Relaxed structures: Fd-3m ZnGa2O4(111) on P63/mmc K3Sb(10-10)

2 cells of ZnGa2O4(111) on 1 of K3Sb(10-10), with [1-10] along [1-210]; the film is strained by +4.9% and +2.5% in the plane and −2.3% along its normal. The learned potential PET-MAD placed the film on the substrate, for up to three pairs of terminations. DFT then relaxed up to 6 Å on each side of the interface, with the rest of the substrate held and the rest of the film rigid, and the same atoms of each slab alone.

The interface (32 Ga, 30 K, 64 O, 10 Sb and 16 Zn atoms), relaxed in r2SCAN+rVV10:
152
Lattice="6.0301 0 0 0 10.6928 0 0 0 60.48" pbc="T T F"
K 3.02 8.029 7.805
K 6.027 4.524 9.548
K 6.029 0.823 9.551
Sb 0.002 8.022 9.639
Sb 3.012 2.672 11.133
K 3.007 6.234 11.321
K 3.012 9.802 11.326
K 6.029 2.67 12.977
K 0 8.012 13.098
K 3.015 0.888 14.786
K 3.015 4.459 14.786
Sb 3.015 8.02 14.786
Sb 0 2.673 16.527
K 0 6.234 16.527
K 0 9.805 16.527
K 3.015 2.673 18.268
K 3.015 8.02 18.268
K 0 0.888 20.009
K 0 4.459 20.009
Sb 0 8.02 20.009
Sb 3.015 2.673 21.749
K 3.015 6.234 21.749
K 3.015 9.805 21.749
K 0 2.673 23.49
K 0 8.02 23.49
K 3.015 0.888 25.231
K 3.015 4.459 25.231
Sb 3.015 8.02 25.231
Sb 0 2.673 26.972
K 0 6.234 26.972
K 0 9.805 26.972
K 3.074 2.466 28.562
K 2.928 7.923 28.973
K 0.23 4.426 30.262
K 0.24 0.751 30.542
Sb 5.896 7.931 30.489
Sb 3.239 2.507 31.807
K 4.359 9.872 33.269
K 5.45 5.248 33.424
K 1.565 8.289 33.428
Ga 3.059 2.394 34.276
O 4.413 1.538 35.449
Zn 0.086 0.607 35.517
O 1.727 1.586 35.462
O 3.081 3.936 35.476
O 1.425 6.844 35.529
O 4.632 6.827 35.504
O 0.028 9.41 35.456
O 3.032 9.479 35.547
Zn 3.015 5.872 35.565
O 0.045 4.125 35.651
Ga 0.026 5.949 36.549
Ga 1.516 8.588 36.544
Ga 4.555 8.56 36.472
Ga 3.065 0.534 36.604
Ga 1.53 3.28 36.643
Ga 4.599 3.269 36.648
O 3.068 2.365 37.601
O 0.02 7.732 37.577
O 0.049 2.51 37.73
O 1.432 4.958 37.728
O 4.696 4.958 37.735
O 3.045 7.916 37.709
O 1.677 10.32 37.687
O 4.422 10.312 37.687
Zn 0.03 0.568 38.36
Zn 3.061 5.999 38.356
Ga 3.066 9.5 38.934
Ga 0.048 4.196 38.969
Zn 3.061 2.383 39.593
Zn 0.042 7.746 39.562
O 3.064 0.442 40.177
O 1.406 3.39 40.182
O 4.714 3.386 40.184
O 0.049 5.789 40.177
O 1.699 8.732 40.184
O 4.421 8.736 40.182
O 0.049 0.628 40.269
O 3.064 5.975 40.269
Ga 0.048 2.407 41.293
Ga 1.552 5.082 41.294
Ga 4.568 5.08 41.292
Ga 3.063 7.753 41.293
Ga 1.553 10.426 41.292
Ga 4.567 10.429 41.294
O 0.044 4.187 42.316
O 3.059 9.533 42.316
O 1.409 1.429 42.403
O 4.718 1.426 42.404
O 3.059 4.373 42.409
O 1.703 6.772 42.404
O 4.424 6.776 42.403
O 0.043 9.719 42.409
Zn 3.063 2.418 43
Zn 0.048 7.765 43
Ga 0.047 0.625 43.641
Ga 3.062 5.971 43.641
Zn 0.046 4.179 44.28
Zn 3.061 9.525 44.28
O 0.049 2.224 44.873
O 1.699 5.168 44.88
O 4.421 5.172 44.878
O 3.064 7.571 44.873
O 1.406 10.518 44.878
O 4.714 10.514 44.88
O 3.064 2.41 44.965
O 0.049 7.757 44.965
Ga 1.552 1.518 45.99
Ga 4.568 1.516 45.989
Ga 3.063 4.189 45.989
Ga 1.553 6.862 45.989
Ga 4.567 6.864 45.99
Ga 0.048 9.535 45.989
O 0.044 0.623 47.012
O 3.059 5.969 47.012
O 3.059 0.808 47.106
O 1.703 3.208 47.1
O 4.424 3.212 47.099
O 0.043 6.155 47.106
O 1.409 8.558 47.099
O 4.718 8.554 47.1
Zn 0.048 4.231 47.715
Zn 3.063 9.531 47.778
Ga 3.062 2.363 48.314
Ga 0.047 7.825 48.365
Zn 3.063 6.051 48.936
Zn 0.049 0.582 48.964
O 1.665 1.67 49.539
O 4.461 1.668 49.536
O 3.062 4.102 49.546
O 1.419 6.945 49.536
O 4.704 6.945 49.538
O 0.047 9.385 49.566
O 3.063 9.621 49.715
O 0.047 4.237 49.828
Ga 1.631 3.277 50.608
Ga 4.497 3.276 50.602
Ga 0.045 6.19 50.627
Ga 3.062 0.652 50.862
Ga 1.56 8.787 50.854
Ga 4.565 8.789 50.855
O 3.066 2.502 51.629
O 0.047 7.804 51.654
O 3.063 7.967 51.738
O 1.644 10.48 51.767
O 4.481 10.482 51.769
Zn 0.05 0.637 52.033
O 0.052 2.624 51.963
O 1.481 5.083 51.971
O 4.652 5.089 51.974
Zn 3.062 6.185 52.024
Ga 0.049 4.274 52.679

The strained slab of Fd-3m ZnGa2O4(111) alone (32 Ga, 64 O and 16 Zn atoms), relaxed in r2SCAN+rVV10:
112
Lattice="6.0301 0 0 0 10.6928 0 0 0 32" pbc="T T F"
Ga 3.069 2.327 6.96
Zn 0.054 0.425 7.629
Zn 3.069 5.952 7.632
O 1.643 1.508 7.662
O 4.492 1.506 7.663
O 3.07 3.972 7.686
O 1.477 6.809 7.885
O 4.662 6.809 7.886
O 0.054 9.332 7.904
O 0.054 4.096 8.01
O 3.069 9.486 7.976
Ga 0.054 5.947 8.793
Ga 1.556 8.51 8.793
Ga 4.582 8.51 8.793
Ga 3.07 0.405 9.011
Ga 1.486 3.32 9.043
Ga 4.652 3.322 9.043
O 3.07 2.355 9.819
O 0.054 7.673 9.928
O 0.053 2.493 10.094
O 1.45 4.927 10.105
O 4.689 4.927 10.107
O 3.069 7.908 10.078
O 1.697 10.338 10.098
O 4.442 10.338 10.098
Zn 0.054 0.541 10.705
Zn 3.069 6.016 10.68
Ga 0.054 4.229 11.334
Ga 3.069 9.464 11.282
Zn 3.068 2.363 11.931
Zn 0.053 7.751 11.87
O 3.072 0.437 12.534
O 1.414 3.385 12.54
O 4.723 3.381 12.542
O 0.057 5.784 12.534
O 1.708 8.727 12.542
O 4.429 8.731 12.54
O 0.057 0.623 12.627
O 3.072 5.97 12.627
Ga 0.056 2.402 13.651
Ga 1.561 5.077 13.652
Ga 4.576 5.075 13.65
Ga 3.071 7.748 13.651
Ga 1.561 10.421 13.65
Ga 4.576 10.424 13.652
O 0.053 4.182 14.674
O 3.068 9.529 14.674
O 1.417 1.425 14.761
O 4.726 1.421 14.762
O 3.067 4.368 14.767
O 1.712 6.767 14.762
O 4.432 6.771 14.761
O 0.052 9.714 14.767
Zn 3.071 2.413 15.358
Zn 0.056 7.76 15.358
Ga 0.055 0.62 15.999
Ga 3.07 5.967 15.999
Zn 0.055 4.174 16.638
Zn 3.07 9.52 16.638
O 0.057 2.22 17.231
O 1.708 5.163 17.238
O 4.429 5.167 17.236
O 3.072 7.566 17.231
O 1.414 10.514 17.236
O 4.723 10.51 17.238
O 3.072 2.405 17.323
O 0.057 7.752 17.323
Ga 1.561 1.513 18.348
Ga 4.576 1.511 18.347
Ga 3.071 4.184 18.347
Ga 1.561 6.857 18.347
Ga 4.576 6.86 18.348
Ga 0.056 9.53 18.347
O 0.053 0.618 19.37
O 3.068 5.964 19.37
O 3.067 0.804 19.463
O 1.712 3.203 19.458
O 4.432 3.207 19.457
O 0.052 6.15 19.463
O 4.726 8.549 19.458
O 1.417 8.553 19.457
Zn 0.057 4.226 20.073
Zn 3.071 9.526 20.136
Ga 3.071 2.358 20.672
Ga 0.056 7.82 20.723
Zn 0.057 0.577 21.322
Zn 3.071 6.046 21.294
O 1.673 1.665 21.897
O 4.47 1.664 21.894
O 3.071 4.097 21.904
O 1.428 6.94 21.894
O 4.712 6.94 21.896
O 0.055 9.38 21.924
O 3.071 9.616 22.073
O 0.055 4.232 22.186
Ga 1.639 3.272 22.966
Ga 4.505 3.271 22.96
Ga 0.054 6.185 22.985
Ga 3.071 0.647 23.22
Ga 1.568 8.782 23.212
Ga 4.573 8.785 23.213
O 3.074 2.497 23.986
O 0.055 7.8 24.012
O 3.071 7.962 24.096
O 1.653 10.475 24.125
O 4.489 10.478 24.127
O 0.06 2.62 24.321
O 1.489 5.078 24.329
O 4.66 5.085 24.332
Zn 0.058 0.632 24.391
Zn 3.071 6.18 24.382
Ga 0.058 4.27 25.037
